Relaxed structures from a DFT study of a Ge dangling bond (backed by three Ge) near the interface of GeO2 on Ge(001) (model 2)

They can include metastable forms and reference structures, such as a clean host or a free molecule. Learned potentials proposed many of the starting structures, and made any amorphous part.

A periodic cell (Ge124H3O64, net moment 1 μB), relaxed in HSE06:
191
Lattice="11.3532 0 0 0 11.3532 0 -0.3471 0.6245 28.2975" pbc="T T T"
Ge 7.638 1.625 0.037
O 11.156 2.533 0.076
Ge 4.579 4.322 0.128
O 6.227 8.167 0.152
O 0.68 8.369 0.188
O 3.998 9.8 0.352
O 9.866 10.14 0.897
O 9.564 4.518 1.022
Ge 5.216 8.962 1.348
Ge 2.91 5.707 1.415
Ge 5.891 2.795 1.515
Ge 11.083 8.997 1.543
Ge 8.409 5.713 1.638
Ge 8.699 11.322 1.572
Ge 0.4 2.446 1.746
Ge 2.257 0.754 1.77
Ge 1.38 4.42 2.843
Ge 4.119 7.287 2.845
Ge 6.909 10.155 2.805
Ge 4.209 1.652 2.949
Ge 9.812 7.31 2.852
Ge 1.291 10.22 3.002
Ge 9.905 1.52 3.074
Ge 6.972 4.377 3.059
Ge 11.261 5.855 4.237
Ge 5.579 0.18 4.339
Ge 5.546 5.906 4.343
Ge 2.717 8.694 4.303
Ge 8.323 8.688 4.256
Ge 8.454 2.99 4.403
Ge 2.813 3.11 4.362
Ge 11.244 0.128 4.539
Ge 9.892 4.443 5.747
Ge 1.291 7.268 5.723
Ge 4.165 10.092 5.743
Ge 1.383 1.635 5.773
Ge 6.992 1.586 5.786
Ge 4.158 4.505 5.814
Ge 7.002 7.279 5.761
Ge 9.739 10.051 5.788
Ge 2.764 0.181 7.168
Ge 8.391 0.16 7.208
Ge -0.053 3.032 7.187
Ge 5.582 3.041 7.18
Ge 8.439 5.848 7.151
Ge 2.709 5.889 7.2
Ge 5.58 8.69 7.181
Ge 11.204 8.653 7.167
Ge 1.295 10.118 8.544
Ge 4.162 1.611 8.599
Ge 9.851 1.593 8.582
Ge 1.325 4.445 8.638
Ge 7.013 4.449 8.589
Ge 9.83 7.237 8.62
Ge 4.16 7.28 8.606
Ge 6.982 10.111 8.628
Ge 2.749 3.017 10.045
Ge 8.432 3.024 9.985
Ge 5.579 5.844 10.026
Ge 2.72 8.718 9.96
Ge 8.395 8.656 10.016
Ge -0.086 11.531 10.014
Ge 5.579 11.563 10.016
Ge -0.104 5.839 10.055
Ge 6.996 1.652 11.42
Ge 1.355 7.288 11.403
Ge 4.131 10.133 11.372
Ge 9.839 10.073 11.399
Ge 1.325 1.598 11.471
Ge 4.178 4.424 11.483
Ge 9.817 4.408 11.456
Ge 6.97 7.267 11.473
Ge 8.378 11.502 12.74
Ge -0.073 8.663 12.82
Ge 5.487 8.713 12.813
Ge -0.107 3.017 12.891
Ge 5.607 3.03 12.938
Ge 8.392 5.819 12.876
Ge 2.767 5.9 12.852
Ge 2.794 11.531 12.851
Ge 9.775 1.502 14.18
Ge 9.91 7.195 14.233
Ge 1.391 10.055 14.21
Ge 6.914 10.158 14.16
Ge 4.223 1.533 14.337
Ge 1.335 4.511 14.257
Ge 4.127 7.328 14.348
Ge 6.995 4.468 14.419
Ge 8.267 8.568 15.369
Ge -0.028 11.505 15.498
Ge 8.395 2.886 15.636
Ge 2.803 3.087 15.557
Ge -0.104 5.835 15.794
Ge 5.866 6.287 15.776
Ge 2.671 8.68 15.809
Ge 5.625 11.438 15.827
O 7.152 7.433 16.127
H 3.65 3.949 16.503
Ge 1.214 1.771 16.788
O 8.82 9.447 16.78
Ge 10.112 3.975 16.948
Ge 7.056 1.577 17.186
Ge 10.38 10.1 17.229
Ge 1.038 7.456 17.287
Ge 4.042 10.105 17.258
O 0.056 2.91 17.525
O 5.276 6.207 17.454
O -0.031 8.746 17.861
O 5.92 2.695 18.032
Ge 2.599 0.529 18.367
O 9.216 4.268 18.44
O 4.589 8.911 18.48
O 9.989 11.246 18.493
O 1.633 6.626 18.742
Ge 5.312 7.349 18.793
Ge 8.363 0.441 18.917
O 7.345 10.355 19.005
O 3.384 1.939 19.132
Ge 5.024 2.374 19.494
O 1.589 10.988 19.497
O 6.792 7.728 19.657
O 4.417 6.394 19.963
Ge 9.814 4.267 20.07
O 5.727 0.95 20.219
H 8.53 1.18 20.237
O 10.735 5.742 20.262
Ge 1.124 5.908 20.258
Ge 7.28 9.259 20.337
O 10.777 2.872 20.494
O 1.806 4.295 20.511
O 5.15 3.647 20.653
O 8.38 4.065 21.018
O 8.832 9.07 21.075
Ge 1.059 11.259 21.132
Ge 5.007 5.29 21.174
Ge 0.909 3.057 21.391
O 10.713 11.058 21.393
O 1.645 1.499 21.551
O 1.539 6.891 21.637
O 6.33 9.99 21.632
Ge 5.698 11.599 21.806
O 6.471 5.821 21.945
O 1.76 9.96 22.035
O 3.947 8.291 22.31
Ge 9.731 9.946 22.297
Ge 7.856 4.903 22.442
O 3.813 5.376 22.437
O 4.12 11.316 22.465
Ge 2.953 6.867 22.653
Ge 3.297 9.836 22.801
O 6.441 1.396 22.854
O 9.198 5.898 22.915
O 0.538 3.606 22.998
O 10.389 8.599 23.174
O 8.804 10.978 23.366
O 7.488 3.846 23.766
Ge 9.351 7.361 23.836
O 7.71 7.962 24.006
Ge 6.715 2.377 24.255
O 0.611 11.047 24.269
O 2.638 6.977 24.368
H 1.35 10.437 24.424
O 3.013 9.757 24.542
Ge 0.943 3.282 24.655
O 2.593 2.72 24.777
Ge 8.465 11.238 25.057
O 5.362 2.876 25.221
O 7.816 1.498 25.283
O 10.226 7.061 25.292
O 0.718 4.822 25.398
O 5.115 8.148 25.361
Ge 3.37 8.227 25.353
Ge 6.825 8.491 25.416
O -0.088 2.126 25.454
O 7.168 10.196 25.606
Ge 0.124 11.771 25.766
Ge 3.82 2.763 26.006
O 9.861 11.162 26.108
Ge 10.791 5.691 26.176
O 9.406 4.692 26.542
O 7.519 7.548 26.705
O 2.535 8.18 26.866
O 3.847 1.314 26.991
O 3.487 4.135 27.036
O 1.286 11.366 27.009
O 0.184 6.375 27.584
O 5.336 6.105 27.681
Ge 1.337 7.611 28.044
Ge 2.693 11.79 27.998
Ge 9.202 3.865 28.076
Ge 6.613 7.217 28.161

A periodic cell (Ge124H3O64, charge -1), relaxed in HSE06:
191
Lattice="11.3532 0 0 0 11.3532 0 -0.3471 0.6245 28.2975" pbc="T T T"
O 11.127 2.542 0.092
Ge 4.626 4.279 0.155
O 6.225 8.18 0.166
O 0.685 8.376 0.219
O 3.982 9.794 0.367
O 9.861 10.171 0.896
O 9.537 4.489 1.042
Ge 2.933 5.687 1.425
Ge 5.231 8.995 1.369
Ge 8.683 0.08 1.474
Ge 5.972 2.732 1.503
Ge 11.062 9.032 1.551
Ge 8.405 5.693 1.663
Ge 2.254 0.785 1.787
Ge 0.364 2.457 1.758
Ge 1.371 4.426 2.845
Ge 4.127 7.295 2.845
Ge 9.8 7.324 2.85
Ge 6.947 10.229 2.785
Ge 4.22 1.697 2.944
Ge 1.289 10.239 3.01
Ge 9.887 1.487 3.089
Ge 6.939 4.365 3.065
Ge 11.256 5.87 4.235
Ge 8.312 8.715 4.243
Ge 5.572 0.199 4.33
Ge 2.718 8.704 4.3
Ge 8.456 2.999 4.396
Ge 2.805 3.122 4.368
Ge 5.548 5.919 4.352
Ge 11.252 0.147 4.556
Ge 9.887 4.452 5.745
Ge 1.29 7.28 5.723
Ge 4.167 10.107 5.739
Ge 1.389 1.646 5.788
Ge 6.99 1.599 5.783
Ge 4.154 4.518 5.817
Ge 7.004 7.3 5.759
Ge 9.742 10.059 5.785
Ge 8.439 5.862 7.147
Ge 2.772 0.192 7.174
Ge 8.39 0.169 7.203
Ge -0.056 3.046 7.189
Ge 5.581 3.052 7.18
Ge 2.707 5.901 7.203
Ge 5.579 8.705 7.18
Ge 11.203 8.663 7.168
Ge 1.296 10.129 8.545
Ge 4.167 1.621 8.603
Ge 9.849 1.604 8.581
Ge 1.323 4.456 8.641
Ge 7.012 4.462 8.587
Ge 9.83 7.245 8.622
Ge 4.16 7.293 8.607
Ge 6.982 10.123 8.628
Ge 5.582 0.222 10.02
Ge 2.749 3.026 10.046
Ge 8.429 3.034 9.984
Ge 5.578 5.855 10.026
Ge 2.72 8.728 9.963
Ge 8.395 8.667 10.016
Ge -0.087 11.541 10.014
Ge -0.105 5.848 10.057
Ge 6.996 1.662 11.423
Ge 1.353 7.297 11.404
Ge 4.133 10.143 11.374
Ge 9.839 10.082 11.401
Ge 1.325 1.607 11.472
Ge 4.178 4.434 11.484
Ge 9.818 4.415 11.455
Ge 6.971 7.277 11.472
Ge 8.378 11.512 12.742
Ge -0.075 8.67 12.822
Ge 5.49 8.723 12.816
Ge -0.107 3.026 12.893
Ge 5.606 3.039 12.939
Ge 8.392 5.825 12.874
Ge 2.765 5.908 12.853
Ge 2.793 11.538 12.853
Ge 9.773 1.511 14.182
Ge 9.908 7.199 14.234
Ge 1.391 10.059 14.211
Ge 6.918 10.167 14.166
Ge 4.223 1.541 14.338
Ge 1.333 4.52 14.26
Ge 4.126 7.337 14.345
Ge 6.995 4.475 14.417
Ge 8.267 8.57 15.374
Ge -0.034 11.506 15.495
Ge 8.396 2.899 15.64
Ge 2.798 3.09 15.559
Ge -0.104 5.843 15.801
Ge 5.861 6.292 15.767
Ge 2.673 8.686 15.812
Ge 5.624 11.445 15.83
O 7.14 7.444 16.13
H 3.642 3.946 16.514
Ge 1.207 1.771 16.783
O 8.835 9.422 16.797
Ge 10.112 3.984 16.956
Ge 7.056 1.585 17.184
Ge 10.387 10.1 17.232
Ge 1.046 7.458 17.295
Ge 4.042 10.111 17.262
O 5.265 6.204 17.443
O 0.054 2.911 17.525
O -0.009 8.76 17.875
O 5.929 2.702 18.042
Ge 2.595 0.539 18.363
O 9.228 4.268 18.459
O 4.582 8.908 18.48
O 9.992 11.252 18.491
O 1.636 6.618 18.748
Ge 5.308 7.345 18.781
Ge 8.362 0.442 18.908
O 7.348 10.354 18.983
O 3.365 1.977 19.096
Ge 5.009 2.372 19.488
O 1.601 11.004 19.51
O 6.802 7.721 19.621
O 4.42 6.387 19.955
Ge 9.835 4.254 20.086
O 5.648 0.903 20.181
H 8.512 1.17 20.239
O 10.754 5.731 20.281
Ge 1.142 5.904 20.273
Ge 7.296 9.247 20.308
O 10.808 2.862 20.497
O 1.825 4.293 20.537
O 5.152 3.636 20.654
O 8.409 4.036 21.042
O 8.855 9.05 21.028
Ge 5.021 5.287 21.165
Ge 1.084 11.257 21.152
Ge 0.924 3.057 21.422
O 10.742 11.022 21.396
O 1.663 1.499 21.578
O 1.57 6.895 21.64
O 6.342 9.975 21.598
Ge 5.715 11.585 21.784
O 6.502 5.828 21.89
O 1.812 9.963 22.037
O 3.975 8.287 22.332
Ge 9.745 9.901 22.276
Ge 7.862 4.9 22.443
O 3.844 5.377 22.441
O 4.183 11.303 22.546
O 6.509 1.429 22.735
Ge 2.977 6.863 22.669
Ge 3.331 9.83 22.839
O 9.204 5.884 22.926
O 0.533 3.614 23.018
O 10.39 8.556 23.161
O 8.794 10.921 23.326
O 7.431 3.871 23.763
Ge 9.356 7.336 23.869
O 7.713 7.936 24.027
Ge 6.71 2.355 24.193
O 0.633 11.033 24.281
O 2.646 6.96 24.378
H 1.375 10.43 24.453
O 3.011 9.736 24.568
Ge 0.914 3.28 24.688
O 2.556 2.711 24.804
Ge 8.466 11.21 25.017
O 5.297 2.775 25.092
O 7.854 1.487 25.173
O 10.232 7.045 25.319
O -0.13 2.103 25.438
O 0.687 4.811 25.443
O 5.113 8.13 25.358
Ge 3.367 8.205 25.383
Ge 6.822 8.479 25.433
O 7.149 10.194 25.569
Ge 0.115 11.757 25.772
Ge 3.82 2.731 26
O 9.851 11.122 26.075
Ge 10.758 5.671 26.241
O 9.372 4.687 26.584
O 7.516 7.56 26.732
O 2.515 8.169 26.879
O 3.822 1.278 26.973
O 3.558 4.121 27.021
O 1.257 11.371 27.033
O 0.168 6.381 27.626
O 5.325 6.124 27.71
Ge 7.156 2.14 28.031
Ge 2.677 11.788 28.02
Ge 9.117 3.8 28.106
Ge 1.331 7.607 28.086
Ge 6.611 7.224 28.195

A periodic cell (Ge248H8O128), relaxed in HSE06:
384
Lattice="11.3532 11.3532 0 -11.3532 11.3532 0 -0.3471 0.6245 28.2975" pbc="T T T"
O -0.239 2.509 0.093
O -0.239 13.862 0.093
Ge -6.771 15.682 0.11
Ge 4.582 15.682 0.11
O -5.13 8.178 0.157
O 6.223 8.178 0.157
O 0.658 8.375 0.183
Ge -3.704 13.034 0.194
Ge 7.649 13.034 0.194
O 0.658 19.728 0.183
O -7.364 9.806 0.355
O 3.989 9.806 0.355
O -1.506 10.154 0.909
O 9.847 10.154 0.909
O -1.803 4.509 1.041
O -1.803 15.862 1.041
Ge 2.906 5.709 1.409
Ge -6.143 8.971 1.353
Ge 5.21 8.971 1.353
Ge 2.906 17.062 1.409
Ge -0.285 9.01 1.544
Ge -0.285 20.363 1.544
Ge -2.944 5.728 1.645
Ge -2.648 11.341 1.635
Ge 8.705 11.341 1.635
Ge -5.488 14.185 1.555
Ge 5.865 14.185 1.555
Ge -2.944 17.081 1.645
Ge 0.389 2.44 1.757
Ge -9.103 12.116 1.764
Ge 2.25 12.116 1.764
Ge 0.389 13.793 1.757
Ge 1.381 4.415 2.839
Ge -7.235 7.289 2.842
Ge 4.119 7.289 2.842
Ge -4.452 10.156 2.819
Ge 6.901 10.156 2.819
Ge 1.382 15.768 2.839
Ge -1.539 7.317 2.861
Ge -1.539 18.67 2.861
Ge -10.068 10.226 3.002
Ge 1.285 10.226 3.002
Ge -7.154 13.003 2.962
Ge 4.199 13.003 2.962
Ge -1.423 1.498 3.122
Ge -1.423 12.851 3.122
Ge -4.377 15.748 3.073
Ge 6.976 15.748 3.073
Ge -0.087 5.854 4.242
Ge -0.087 17.207 4.242
Ge -8.638 8.698 4.303
Ge -3.029 8.692 4.269
Ge 2.715 8.698 4.303
Ge 8.324 8.692 4.269
Ge -2.89 2.992 4.411
Ge 2.804 3.111 4.373
Ge -5.81 5.915 4.354
Ge 5.544 5.915 4.354
Ge -5.776 11.536 4.356
Ge 5.577 11.536 4.356
Ge -2.89 14.346 4.411
Ge 2.804 14.464 4.373
Ge -0.086 11.478 4.574
Ge 11.268 11.478 4.574
Ge 1.294 7.272 5.725
Ge 1.294 18.625 5.725
Ge 1.391 1.637 5.797
Ge -1.462 4.448 5.755
Ge 4.155 4.511 5.816
Ge -4.353 7.285 5.767
Ge 7 7.285 5.767
Ge -7.193 10.092 5.751
Ge -1.609 10.053 5.801
Ge 4.16 10.092 5.751
Ge 9.744 10.053 5.801
Ge -4.358 12.947 5.792
Ge 6.996 12.947 5.792
Ge 1.391 12.99 5.797
Ge -1.462 15.802 5.755
Ge 4.155 15.864 5.816
Ge -0.056 3.035 7.199
Ge -2.916 5.854 7.161
Ge 2.71 5.894 7.209
Ge -5.772 8.696 7.192
Ge -0.145 8.654 7.178
Ge 5.581 8.696 7.192
Ge -8.582 11.538 7.187
Ge -2.959 11.519 7.218
Ge 2.771 11.538 7.187
Ge 8.394 11.519 7.218
Ge -5.772 14.4 7.187
Ge -0.056 14.389 7.199
Ge 5.581 14.4 7.187
Ge -2.916 17.207 7.161
Ge 2.71 17.247 7.209
Ge -0.145 20.007 7.178
Ge -1.501 1.597 8.592
Ge 1.326 4.449 8.642
Ge -4.342 4.453 8.595
Ge -1.523 7.24 8.627
Ge -7.193 7.284 8.614
Ge 4.16 7.284 8.614
Ge -4.37 10.116 8.634
Ge 1.295 10.121 8.553
Ge 6.983 10.116 8.634
Ge -7.185 12.969 8.607
Ge -1.501 12.95 8.592
Ge 4.168 12.969 8.607
Ge -4.342 15.806 8.595
Ge 1.326 15.802 8.642
Ge -1.523 18.594 8.627
Ge 1.295 21.475 8.553
Ge -2.924 3.028 9.994
Ge -2.955 8.663 10.026
Ge 2.722 8.723 9.972
Ge -0.086 11.533 10.027
Ge -5.772 11.569 10.027
Ge 5.581 11.569 10.027
Ge -2.924 14.381 9.994
Ge -5.774 17.201 10.038
Ge 5.58 17.201 10.038
Ge -2.955 20.016 10.026
Ge 2.722 20.076 9.972
Ge -0.086 22.886 10.027
Ge -0.103 5.842 10.06
Ge -8.601 14.375 10.053
Ge 2.752 14.375 10.053
Ge -0.103 17.195 10.06
Ge 1.351 7.29 11.406
Ge -7.219 10.139 11.38
Ge -1.515 10.077 11.411
Ge 4.134 10.139 11.38
Ge -4.359 13.01 11.427
Ge 6.994 13.01 11.427
Ge 1.351 18.644 11.406
Ge -1.515 21.43 11.411
Ge -1.533 4.411 11.458
Ge -4.38 7.272 11.479
Ge -10.023 12.954 11.476
Ge 1.33 12.954 11.476
Ge -7.176 15.781 11.491
Ge -1.533 15.764 11.458
Ge 4.177 15.781 11.491
Ge -4.38 18.626 11.479
Ge -5.862 8.72 12.828
Ge -0.074 8.662 12.827
Ge 5.491 8.72 12.828
Ge -2.977 11.509 12.751
Ge 8.376 11.509 12.751
Ge -0.074 20.015 12.827
Ge -0.106 3.022 12.894
Ge -2.958 5.821 12.882
Ge 2.76 5.904 12.861
Ge -8.556 11.532 12.862
Ge 2.797 11.532 12.862
Ge -5.748 14.386 12.947
Ge -0.106 14.376 12.894
Ge 5.606 14.386 12.947
Ge -2.958 17.174 12.882
Ge 2.76 17.257 12.861
Ge -1.446 7.196 14.239
Ge 1.39 10.053 14.211
Ge -4.437 10.168 14.176
Ge 6.916 10.168 14.176
Ge -1.577 12.865 14.183
Ge 9.776 12.865 14.183
Ge -1.446 18.549 14.239
Ge 1.39 21.407 14.211
Ge 1.325 4.52 14.264
Ge 4.117 7.338 14.349
Ge -7.125 12.888 14.344
Ge 4.229 12.888 14.344
Ge 1.325 15.873 14.264
Ge 4.117 18.691 14.349
Ge -4.361 15.827 14.42
Ge 6.992 15.826 14.42
Ge -3.088 8.567 15.384
Ge -3.088 19.92 15.384
Ge -0.036 11.502 15.498
Ge -0.036 22.855 15.498
Ge -2.952 14.254 15.638
Ge 8.401 14.255 15.638
Ge -8.554 14.445 15.556
Ge 2.799 14.445 15.556
Ge -0.104 5.847 15.807
Ge -5.499 6.292 15.777
Ge 2.672 8.694 15.819
Ge -5.723 11.446 15.842
Ge 5.63 11.446 15.842
Ge -0.104 17.201 15.807
Ge -5.499 17.645 15.777
Ge 2.672 20.047 15.819
O -4.22 7.444 16.135
O -4.219 18.797 16.135
H -7.711 15.305 16.51
H 3.642 15.305 16.51
O -2.512 9.405 16.81
Ge -10.148 13.128 16.78
Ge 1.206 13.128 16.78
O -2.512 20.758 16.81
Ge -1.241 3.988 16.952
Ge -1.241 15.342 16.952
Ge -0.965 10.097 17.24
Ge -4.294 12.946 17.188
Ge 7.06 12.946 17.188
Ge -0.965 21.45 17.24
Ge 1.05 7.463 17.298
Ge -7.311 10.12 17.266
Ge 4.042 10.12 17.266
Ge 1.05 18.816 17.298
O 0.056 2.917 17.52
O 5.258 6.207 17.451
O 0.055 14.27 17.52
O 5.258 17.56 17.451
O 0.002 8.766 17.882
O 0.002 20.119 17.882
O -5.429 14.065 18.034
O 5.925 14.065 18.034
Ge -8.759 11.899 18.359
Ge 2.594 11.899 18.359
O -2.133 4.269 18.451
O -6.78 8.914 18.483
O 4.573 8.914 18.483
O -1.362 11.252 18.494
O 9.991 11.252 18.494
O -2.133 15.622 18.451
O 1.643 6.619 18.747
O 1.643 17.972 18.747
Ge -6.053 7.352 18.785
Ge 5.3 7.352 18.785
Ge -2.99 11.802 18.911
Ge 8.364 11.802 18.911
O -4.011 10.364 18.981
O 7.342 10.364 18.981
O -7.991 13.335 19.095
O 3.362 13.335 19.095
O -9.747 11 19.502
O 1.607 11 19.502
Ge -6.348 13.736 19.48
Ge 5.006 13.736 19.48
O -4.56 7.73 19.625
O 6.793 7.73 19.625
O 4.41 6.399 19.962
O 4.41 17.752 19.962
Ge -1.516 4.252 20.074
Ge -1.516 15.605 20.074
O -5.702 12.268 20.175
O 5.651 12.268 20.175
H -2.838 12.524 20.244
H 8.515 12.524 20.244
O -0.597 5.728 20.277
Ge 1.144 5.906 20.269
Ge -4.066 9.258 20.305
Ge 7.287 9.257 20.305
O -0.597 17.081 20.277
Ge 1.144 17.259 20.269
O -0.538 2.858 20.469
O 1.833 4.297 20.535
O -0.538 14.211 20.469
O 1.834 15.651 20.535
O -6.203 14.996 20.651
O 5.15 14.996 20.651
O -2.933 4.025 21.042
O -2.507 9.062 21.028
O -2.933 15.379 21.042
O -2.507 20.415 21.028
Ge -10.269 11.259 21.139
Ge 1.084 11.259 21.139
Ge -6.335 16.645 21.161
Ge 5.018 16.645 21.161
Ge 0.927 3.052 21.396
O -0.614 11.041 21.386
Ge 0.927 14.406 21.396
O -0.614 22.395 21.386
O 1.567 6.894 21.641
O -5.014 9.988 21.601
O 6.34 9.988 21.601
O -9.683 12.852 21.567
O 1.67 12.852 21.567
O 1.567 18.248 21.641
Ge -5.647 11.596 21.776
Ge 5.706 11.596 21.776
O -4.848 5.834 21.875
O -4.848 17.187 21.875
O -9.552 9.965 22.034
O 1.801 9.965 22.034
O -7.378 8.294 22.338
O 3.975 8.294 22.338
Ge -1.613 9.924 22.262
Ge -1.613 21.277 22.262
Ge -3.491 4.906 22.426
O 3.851 5.384 22.449
Ge -3.491 16.259 22.426
O 3.851 16.737 22.449
O -7.18 11.313 22.537
O 4.173 11.313 22.537
Ge 2.978 6.867 22.663
O -4.867 12.796 22.739
O 6.486 12.796 22.739
Ge 2.978 18.221 22.663
Ge -8.029 9.839 22.826
Ge 3.324 9.839 22.826
O -2.15 5.894 22.915
O -2.15 17.247 22.915
O 0.514 3.596 22.995
O 0.514 14.95 22.995
O -0.965 8.581 23.153
O -0.965 19.934 23.153
O -2.557 10.944 23.321
O 8.796 10.944 23.321
Ge -2.007 7.357 23.834
O -3.926 15.244 23.76
O 7.428 15.244 23.76
Ge -2.007 18.71 23.834
O -3.651 7.954 24.004
O -3.651 19.308 24.004
Ge -4.638 13.726 24.184
Ge 6.715 13.726 24.184
O -10.726 11.052 24.265
O 0.627 11.052 24.265
O 2.645 6.968 24.376
H -9.988 10.443 24.429
H 1.365 10.443 24.429
O 2.645 18.321 24.376
O -8.346 9.75 24.561
O 3.008 9.75 24.561
Ge 0.921 3.28 24.654
Ge 0.921 14.633 24.654
O -8.781 14.079 24.766
O 2.572 14.079 24.766
Ge -2.886 11.23 25.008
Ge 8.467 11.23 25.008
O -3.501 12.857 25.173
O 7.853 12.857 25.173
O -6.016 14.142 25.151
O 5.337 14.142 25.151
O -1.14 7.064 25.296
O -1.14 18.417 25.296
O 0.694 4.817 25.403
O -6.24 8.146 25.378
O 5.113 8.146 25.378
Ge 3.366 8.219 25.367
Ge -4.532 8.499 25.412
Ge 6.822 8.499 25.412
O 0.694 16.17 25.403
Ge 3.366 19.572 25.367
O -0.102 2.121 25.46
O -0.102 13.474 25.46
O -4.198 10.21 25.569
O 7.155 10.21 25.569
Ge -11.237 11.765 25.759
Ge 0.116 11.765 25.759
Ge -7.538 14.101 25.976
Ge 3.816 14.101 25.976
O -1.502 11.145 26.074
O 9.851 11.145 26.074
Ge -0.581 5.692 26.183
Ge -0.581 17.045 26.183
O -1.97 4.696 26.554
O -1.97 16.049 26.554
O -3.827 7.576 26.71
O -3.827 18.929 26.71
O 2.524 8.168 26.876
O 2.524 19.521 26.876
O -10.089 11.361 27.016
O 1.264 11.361 27.016
O -7.532 12.663 26.977
O 3.822 12.663 26.977
O -7.821 15.489 27.001
O 3.532 15.489 27.001
H -4.711 13.174 27.214
H 6.642 13.174 27.214
O 0.168 6.372 27.592
O 0.168 17.725 27.592
O -5.997 17.46 27.683
O 5.356 17.46 27.683
Ge -8.676 11.789 27.994
Ge 2.678 11.789 27.994
Ge -2.173 3.871 28.087
Ge 1.316 7.614 28.053
Ge -2.173 15.225 28.087
Ge 1.316 18.967 28.053
Ge -4.733 7.234 28.164
Ge -4.733 18.587 28.164
